Relaxed structures from a DFT study of Ga on As's site at the Ga core of the 90° Shockley partial in GaAs (F-43m)

They can include metastable forms and reference structures, such as a clean host or a free molecule. Learned potentials proposed many of the starting structures, and made any amorphous part.

The defect in the dipole's cell (As287Ga289, charge +3, net moment 1 μB), relaxed in r2SCAN:
576
Lattice="19.6274 -19.6999 0.0151 21.968 19.6999 -0.0305 0 0 16.0337" pbc="T T T"
Ga 22.751 -15.982 0.01
As 15.687 -13.539 0.011
As 22.636 -13.53 0.006
Ga 18.003 -12.71 0.012
Ga 24.908 -12.661 0.005
As 10.983 -10.277 0.022
As 17.97 -10.251 0.01
As 24.884 -10.222 0.002
Ga 20.286 -9.429 0.008
As 20.32 -6.972 0.007
As 27.202 -6.964 0.002
Ga 15.692 -6.153 0.004
Ga 29.509 -6.181 0.021
Ga 8.635 -6.127 0.018
Ga 22.636 -6.145 0.004
As 8.625 -3.654 0.021
As 15.799 -3.69 -0.001
As 22.752 -3.686 0.001
As 29.565 -3.727 0.013
Ga 3.858 -2.877 0.009
Ga 18.159 -2.876 0.001
Ga 25.072 -2.854 -0.005
As 3.568 -0.412 0.028
As 18.442 -0.425 0.004
Ga 20.79 0.422 -0.009
As 35.457 2.821 0.002
As 7.664 2.945 0.003
As 21.11 2.867 -0.003
Ga 16.566 3.701 0.001
Ga 23.452 3.708 -0.006
Ga 37.769 3.706 -0.014
As 30.599 6.091 0.03
As 16.673 6.152 0.006
As 23.572 6.162 -0.002
Ga 32.939 6.936 -0.001
Ga 12.162 7.043 -0.011
Ga 18.98 6.973 -0.001
Ga 25.907 6.972 0.002
As 19.019 9.426 0.003
As 25.953 9.436 -0.002
As 12.147 9.459 -0.004
Ga 14.448 10.237 0.031
Ga 21.321 10.259 -0.006
Ga 28.282 10.251 0.01
As 21.297 12.719 -0.011
As 28.28 12.725 -0.006
Ga 16.705 13.477 -0.008
Ga 23.603 13.541 -0.015
As 23.514 16.003 -0.027
Ga 18.869 16.801 -0.022
Ga 13.635 0.524 0.058
Ga 8.386 0.575 0.135
Ga 30.583 3.608 0.084
As 14.417 12.669 0.071
Ga 31.88 -3.007 0.216
As 32.439 -0.62 0.724
As 34.736 -0.614 1.737
Ga 10.997 0.769 1.796
As 12.256 -3.686 1.944
As 28.78 -0.469 1.947
Ga 24.294 0.43 1.931
As 17.004 -16.819 2.005
Ga 19.304 -15.981 2.008
As 19.179 -13.532 2.009
As 26.054 -13.473 2.002
Ga 14.474 -12.76 2.017
Ga 21.478 -12.704 2.007
As 14.469 -10.28 2.015
As 21.441 -10.252 2.007
As 28.306 -10.203 2.002
Ga 30.622 -9.472 2.01
Ga 9.815 -9.432 2.031
Ga 16.799 -9.441 2.016
Ga 23.739 -9.419 2.008
As 30.612 -7.053 2.012
As 16.836 -6.971 2.019
As 23.767 -6.97 2.006
As 9.835 -6.943 2.021
Ga 19.171 -6.153 2.012
Ga 26.069 -6.154 2.003
Ga 12.192 -6.146 1.996
As 5.072 -3.668 2.02
As 19.287 -3.692 2.014
As 26.16 -3.702 1.998
Ga 35.117 -3.031 2.007
Ga 14.635 -2.856 1.995
Ga 21.625 -2.859 2
Ga 28.467 -2.923 2.013
Ga 7.404 -2.82 2.027
As 14.93 -0.394 1.978
As 21.928 -0.41 1.979
Ga 4.727 0.448 2.023
Ga 17.312 0.414 1.994
Ga 39.314 0.433 1.954
As 4.271 2.883 1.999
As 17.659 2.857 2.002
As 24.615 2.872 1.985
As 10.917 3.147 1.999
Ga 34.161 3.562 2.007
Ga 19.985 3.695 1.997
Ga 26.996 3.664 1.996
Ga 6.504 3.796 1.981
Ga 13.239 3.841 1.997
As 20.109 6.149 2.003
As 27.078 6.131 1.999
As 34.104 6.059 1.995
As 13.269 6.257 2.01
Ga 29.43 6.923 2.04
Ga 15.579 7.001 2.013
Ga 22.425 6.985 2
Ga 8.693 7.081 1.971
As 15.588 9.433 2.028
As 22.473 9.444 2
As 29.46 9.409 2.014
Ga 17.882 10.248 2.008
Ga 24.792 10.266 1.999
As 17.847 12.695 2.006
As 24.78 12.732 1.992
Ga 20.135 13.528 1.993
Ga 27.102 13.559 1.995
As 20.033 15.982 1.979
Ga 22.316 16.817 1.971
As 22.022 19.278 1.952
Ga 32.9 -6.284 2.119
As 7.167 -0.332 2.105
As 31.708 2.767 2.137
As 32.862 -3.858 2.243
Ga 31.03 0.397 2.451
Ga 11.116 -2.852 3.947
As 11.588 -0.392 3.85
As 38.107 -0.43 3.897
Ga 27.628 0.406 3.901
Ga 35.713 0.414 3.871
As 20.458 -16.822 4.01
Ga 22.736 -15.976 4.011
As 15.684 -13.551 4.015
As 22.623 -13.531 4.013
Ga 18.002 -12.719 4.012
Ga 24.902 -12.691 4.016
As 10.984 -10.291 4.029
As 17.973 -10.261 4.014
As 24.865 -10.252 4.013
Ga 13.312 -9.436 4.024
Ga 20.288 -9.435 4.011
Ga 27.152 -9.436 4.008
As 13.339 -6.955 4.021
As 20.323 -6.979 4.011
As 27.156 -7.012 4.01
Ga 29.469 -6.313 4.015
Ga 8.669 -6.076 4.026
Ga 15.68 -6.127 4.023
Ga 22.636 -6.146 4.008
As 29.461 -3.904 4.002
As 36.255 -3.761 4.028
As 15.768 -3.652 4.031
As 22.747 -3.692 4.003
As 8.676 -3.562 4.026
Ga 3.816 -2.885 4.005
Ga 18.142 -2.857 4.016
Ga 25.062 -2.867 3.998
As 3.509 -0.422 3.968
As 18.408 -0.405 4.026
As 25.32 -0.416 3.971
Ga 1.168 0.428 3.971
Ga 20.792 0.422 3.995
As 28.137 2.825 4.023
As 14.265 2.897 3.99
As 21.118 2.868 3.995
As 35.429 2.852 3.992
As 7.591 3.031 4.018
Ga 16.58 3.702 4.012
Ga 23.462 3.699 3.99
Ga 37.767 3.694 3.973
Ga 9.824 3.943 4.026
As 16.674 6.152 4.017
As 23.58 6.159 3.998
As 9.83 6.34 3.987
Ga 32.94 6.919 4.009
Ga 18.981 6.97 4.008
Ga 25.915 6.974 3.999
Ga 12.145 7.055 4.015
As 19.016 9.42 4.008
As 25.964 9.444 3.999
As 12.137 9.474 4.015
Ga 14.451 10.215 4.041
Ga 21.316 10.253 4.004
Ga 28.296 10.268 4.009
As 21.287 12.709 3.998
As 28.303 12.754 3.998
Ga 16.704 13.49 4.017
Ga 23.59 13.529 3.991
As 23.486 15.987 3.979
Ga 18.872 16.819 3.974
Ga 13.963 0.451 4.051
Ga 30.566 3.6 4.132
As 30.593 6.083 4.072
As 14.434 12.64 4.08
Ga 31.672 -3.032 4.246
Ga 8.007 0.637 4.233
As 31.149 -0.631 4.773
Ga 10.348 0.67 5.61
As 28.841 -0.614 5.761
As 34.798 -0.479 5.922
Ga 39.269 0.418 5.913
As 22.002 19.28 5.933
As 16.975 -16.83 6.01
Ga 19.28 -15.992 6.011
As 19.166 -13.541 6.018
As 26.043 -13.478 6.032
Ga 14.516 -12.723 6.026
Ga 21.465 -12.712 6.017
As 14.493 -10.258 6.022
As 21.432 -10.259 6.018
As 28.301 -10.198 6.019
Ga 30.615 -9.453 6.035
Ga 9.818 -9.434 6.031
Ga 16.818 -9.431 6.018
Ga 23.728 -9.427 6.016
As 16.854 -6.968 6.014
As 23.753 -6.981 6.016
As 30.61 -7.029 6.041
As 9.83 -6.941 6.03
Ga 19.184 -6.15 6.014
Ga 26.054 -6.179 6.016
Ga 12.172 -6.094 6.023
As 5.01 -3.717 6.01
As 19.3 -3.692 6.008
As 26.12 -3.738 6.012
As 12.217 -3.592 6.025
Ga 28.423 -3.016 5.987
Ga 7.321 -2.874 6.01
Ga 21.635 -2.858 6.007
Ga 35.095 -2.94 6.017
As 21.919 -0.409 6
Ga 4.501 0.443 6.003
Ga 24.257 0.441 5.988
As 4.232 2.892 6.009
As 17.681 2.865 6.014
As 24.594 2.881 6.004
As 10.929 3.009 5.961
Ga 20.004 3.693 6.004
Ga 26.96 3.691 5.998
Ga 34.244 3.678 6.037
Ga 6.476 3.787 6.04
Ga 13.247 3.767 6.008
As 20.116 6.15 6.01
As 27.066 6.149 6.011
As 34.161 6.137 6.011
As 13.256 6.201 6.005
Ga 15.564 6.984 6.025
Ga 22.431 6.975 6.004
Ga 29.414 6.951 6.048
Ga 8.684 7.083 6
As 15.581 9.42 6.043
As 22.47 9.433 6.006
As 29.454 9.427 6.021
Ga 17.879 10.231 6.013
Ga 24.787 10.246 6.004
As 17.851 12.675 6.009
As 24.758 12.708 5.997
Ga 20.131 13.53 5.999
Ga 27.075 13.519 5.996
As 20.025 15.988 5.985
Ga 22.307 16.82 5.98
Ga 32.909 -6.274 6.094
Ga 14.625 -2.8 6.053
As 6.807 -0.432 6.064
Ga 17.283 0.425 6.057
As 32.878 -3.844 6.172
As 14.873 -0.338 6.171
As 31.912 2.819 6.151
Ga 32.564 0.442 6.456
As 10.118 -0.431 7.779
Ga 10.827 -2.839 7.947
As 25.472 -0.41 7.931
Ga 27.876 0.422 7.894
Ga 35.955 0.387 7.88
As 20.435 -16.826 8.021
Ga 22.711 -15.977 8.022
As 15.691 -13.549 8.029
As 22.62 -13.527 8.024
Ga 18.006 -12.715 8.028
Ga 24.893 -12.659 8.022
As 10.984 -10.277 8.039
As 17.975 -10.256 8.024
As 24.877 -10.219 8.023
Ga 13.314 -9.435 8.023
Ga 20.289 -9.431 8.024
Ga 27.171 -9.393 8.02
As 13.352 -6.953 8.009
As 20.324 -6.972 8.021
As 27.198 -6.955 8.024
Ga 8.599 -6.171 8.033
Ga 29.508 -6.179 8.038
Ga 15.699 -6.148 8.019
Ga 22.638 -6.141 8.02
As 36.247 -3.787 8.005
As 8.514 -3.704 8.027
As 15.812 -3.685 8.013
As 22.754 -3.682 8.014
As 29.566 -3.726 8.03
Ga 3.817 -2.895 8.021
Ga 18.173 -2.869 8.017
Ga 25.072 -2.85 8.01
As 3.457 -0.434 8.026
As 18.468 -0.42 8.019
As 38.263 -0.435 7.963
Ga 1.109 0.42 8.004
Ga 20.807 0.425 8.001
As 35.459 2.818 8.02
As 7.629 2.913 8.008
As 21.119 2.87 8.014
As 28.172 2.856 7.981
As 14.363 3.01 8.022
Ga 23.456 3.706 8.01
Ga 37.772 3.698 8.004
Ga 16.648 3.767 8.018
Ga 9.85 3.857 7.963
As 30.599 6.092 8.046
As 16.709 6.198 8.027
As 23.572 6.159 8.014
As 9.832 6.271 7.98
Ga 32.94 6.934 8.016
Ga 12.14 7.024 8.004
Ga 19.007 6.999 8.016
Ga 25.905 6.964 8.018
As 12.138 9.445 8.009
As 19.027 9.443 8.021
As 25.945 9.425 8.014
Ga 14.44 10.229 8.047
Ga 28.273 10.232 8.026
Ga 21.326 10.264 8.011
As 21.288 12.718 8.006
As 28.248 12.699 8.009
Ga 16.703 13.474 8.008
Ga 23.591 13.531 8.002
As 23.483 15.989 7.991
Ga 18.872 16.801 7.995
Ga 7.864 0.454 8.06
Ga 30.583 3.608 8.1
As 14.415 12.663 8.088
Ga 31.882 -3.006 8.233
Ga 13.862 0.632 8.257
As 32.444 -0.62 8.742
Ga 11.619 0.686 9.297
As 34.742 -0.616 9.755
As 12.228 -3.567 9.916
Ga 24.301 0.432 9.947
As 10.993 2.995 9.901
As 17.001 -16.824 10.03
Ga 19.298 -15.984 10.035
As 19.177 -13.534 10.032
As 26.042 -13.485 10.013
Ga 14.477 -12.766 10.03
Ga 21.473 -12.704 10.03
As 14.475 -10.287 10.023
As 21.44 -10.252 10.028
As 28.301 -10.217 10.015
Ga 30.616 -9.477 10.022
Ga 9.82 -9.427 10.046
Ga 16.804 -9.446 10.029
Ga 23.736 -9.416 10.028
As 30.609 -7.057 10.027
As 16.845 -6.977 10.029
As 23.766 -6.967 10.025
As 9.836 -6.932 10.03
Ga 19.177 -6.156 10.026
Ga 12.177 -6.073 9.983
Ga 26.066 -6.148 10.023
As 5.015 -3.712 10.039
As 19.298 -3.694 10.026
As 26.157 -3.696 10.016
Ga 35.119 -3.033 10.026
Ga 21.634 -2.856 10.016
Ga 28.466 -2.922 10.029
Ga 14.667 -2.827 10.002
As 28.777 -0.467 9.962
As 21.94 -0.407 9.995
Ga 4.535 0.432 10.039
Ga 39.315 0.428 9.991
As 4.231 2.881 10.011
As 17.696 2.873 10.027
As 24.617 2.875 10.006
Ga 34.162 3.56 10.024
Ga 20.008 3.702 10.024
Ga 26.997 3.665 10.014
Ga 6.469 3.782 9.963
Ga 13.238 3.875 9.989
As 27.08 6.132 10.018
As 34.105 6.058 10.011
As 20.12 6.155 10.021
As 13.278 6.28 10.021
Ga 15.588 7.014 10.031
Ga 22.431 6.984 10.02
Ga 8.688 7.063 9.974
As 15.591 9.443 10.045
As 22.47 9.44 10.018
As 29.462 9.412 10.031
Ga 17.885 10.255 10.027
Ga 24.786 10.253 10.017
As 17.848 12.7 10.025
As 24.759 12.714 10.011
Ga 20.135 13.53 10.014
Ga 27.076 13.524 10.016
As 20.031 15.983 10.002
Ga 22.313 16.817 10
As 22.025 19.278 10.007
Ga 32.899 -6.287 10.135
Ga 7.339 -2.909 10.072
As 6.893 -0.445 10.081
As 15.121 -0.4 10.073
Ga 17.437 0.422 10.056
Ga 29.432 6.925 10.058
As 31.707 2.768 10.153
As 32.863 -3.86 10.26
Ga 31.028 0.397 10.465
As 11.492 -0.304 11.641
As 38.106 -0.43 11.928
Ga 27.628 0.407 11.919
Ga 35.713 0.414 11.893
Ga 9.899 3.853 11.897
As 20.462 -16.823 12.04
Ga 22.74 -15.98 12.042
As 15.683 -13.551 12.033
As 22.624 -13.534 12.037
Ga 18.001 -12.719 12.033
Ga 24.902 -12.695 12.03
As 10.985 -10.288 12.044
As 17.973 -10.261 12.032
As 24.866 -10.255 12.029
Ga 13.311 -9.43 12.016
Ga 20.287 -9.435 12.031
Ga 27.153 -9.441 12.02
As 20.323 -6.979 12.029
As 27.155 -7.015 12.026
As 13.34 -6.947 11.991
Ga 29.468 -6.315 12.031
Ga 8.676 -6.073 12.04
Ga 15.687 -6.137 12.029
Ga 22.634 -6.145 12.027
As 29.459 -3.905 12.018
As 36.254 -3.762 12.049
As 15.784 -3.669 12.031
As 22.747 -3.69 12.022
As 8.705 -3.559 12.033
Ga 3.823 -2.89 12.046
Ga 18.157 -2.863 12.028
Ga 25.062 -2.863 12.018
Ga 11.147 -2.768 11.976
As 25.32 -0.413 11.992
Ga 1.179 0.428 12.04
Ga 13.929 0.43 12.029
Ga 20.843 0.423 12.033
As 28.137 2.827 12.042
As 14.255 2.896 11.986
As 21.128 2.872 12.026
As 35.429 2.852 12.012
As 7.612 3.04 11.995
Ga 16.569 3.698 12.02
Ga 23.468 3.703 12.016
Ga 37.767 3.694 11.995
As 16.678 6.151 12.031
As 23.584 6.162 12.019
As 9.836 6.273 11.962
Ga 32.94 6.921 12.025
Ga 18.983 6.97 12.023
Ga 25.918 6.977 12.02
Ga 12.136 7.055 12.016
As 19.018 9.421 12.025
As 25.966 9.446 12.018
As 12.13 9.474 12.028
Ga 21.318 10.254 12.022
Ga 28.299 10.271 12.028
As 21.289 12.711 12.018
As 28.307 12.757 12.014
Ga 16.702 13.49 12.037
Ga 23.592 13.53 12.016
As 23.49 15.988 12.006
Ga 18.872 16.819 11.998
As 3.529 -0.423 12.08
As 18.487 -0.416 12.076
Ga 7.633 0.65 12.071
Ga 30.565 3.601 12.149
As 30.593 6.085 12.09
Ga 14.448 10.213 12.057
As 14.432 12.638 12.098
Ga 31.67 -3.033 12.261
As 31.146 -0.632 12.788
Ga 10.939 0.744 13.735
As 28.84 -0.616 13.778
As 34.79 -0.479 13.939
Ga 39.272 0.423 13.944
As 10.932 3.125 13.947
As 16.98 -16.825 14.033
Ga 19.288 -15.99 14.038
As 19.168 -13.538 14.04
As 26.061 -13.476 14.041
Ga 14.512 -12.716 14.037
Ga 21.468 -12.712 14.04
As 14.488 -10.251 14.027
As 21.432 -10.259 14.038
As 28.311 -10.215 14.021
Ga 9.818 -9.43 14.048
Ga 16.814 -9.431 14.034
Ga 23.729 -9.429 14.032
As 16.849 -6.97 14.03
As 23.753 -6.983 14.033
As 9.839 -6.938 14.043
Ga 19.18 -6.153 14.033
Ga 26.055 -6.183 14.032
Ga 12.19 -6.124 14.004
As 5.071 -3.681 14.034
As 12.245 -3.655 14.009
As 19.299 -3.696 14.03
As 26.12 -3.741 14.03
Ga 28.422 -3.018 14.004
Ga 7.413 -2.866 14.04
Ga 21.635 -2.861 14.029
Ga 35.092 -2.94 14.034
Ga 14.622 -2.847 14.043
As 21.939 -0.413 14.04
Ga 24.27 0.441 14.018
As 4.279 2.885 14.027
As 17.656 2.859 14.03
As 24.599 2.882 14.027
Ga 19.988 3.692 14.026
Ga 26.963 3.692 14.019
Ga 13.256 3.822 13.989
As 20.111 6.149 14.028
As 34.159 6.139 14.027
As 13.269 6.242 14.012
As 27.068 6.152 14.031
Ga 15.577 6.998 14.035
Ga 22.429 6.979 14.023
Ga 8.708 7.06 13.984
As 22.475 9.439 14.024
As 29.456 9.43 14.04
Ga 17.885 10.237 14.03
Ga 24.795 10.259 14.023
As 17.856 12.679 14.028
As 24.78 12.725 14.016
Ga 20.135 13.533 14.019
Ga 27.102 13.547 14.018
As 20.031 15.99 14.006
Ga 22.315 16.822 14.007
As 22.007 19.281 13.983
Ga 30.617 -9.452 14.051
As 30.61 -7.029 14.058
Ga 32.909 -6.274 14.111
As 14.879 -0.381 14.122
Ga 4.684 0.444 14.072
Ga 17.291 0.417 14.059
Ga 34.242 3.68 14.054
Ga 6.516 3.793 14.051
Ga 29.415 6.953 14.067
As 15.588 9.43 14.059
As 32.876 -3.844 14.189
As 7.139 -0.377 14.186
As 31.911 2.82 14.167
Ga 32.558 0.442 14.472
Ga 11.009 -0.465 15.781
Ga 27.881 0.42 15.914
Ga 35.945 0.39 15.894
As 20.467 -16.82 16.037
Ga 13.316 -9.441 16.037
Ga 27.18 -9.404 16.027
As 13.35 -6.969 16.018
As 36.245 -3.785 16.021
Ga 11.001 -2.848 16.007
As 25.48 -0.414 15.956
As 38.247 -0.436 15.977
Ga 1.179 0.429 16.02
As 14.237 2.924 16.022
As 28.175 2.855 15.999
Ga 9.851 3.926 15.991
As 9.851 6.324 15.999
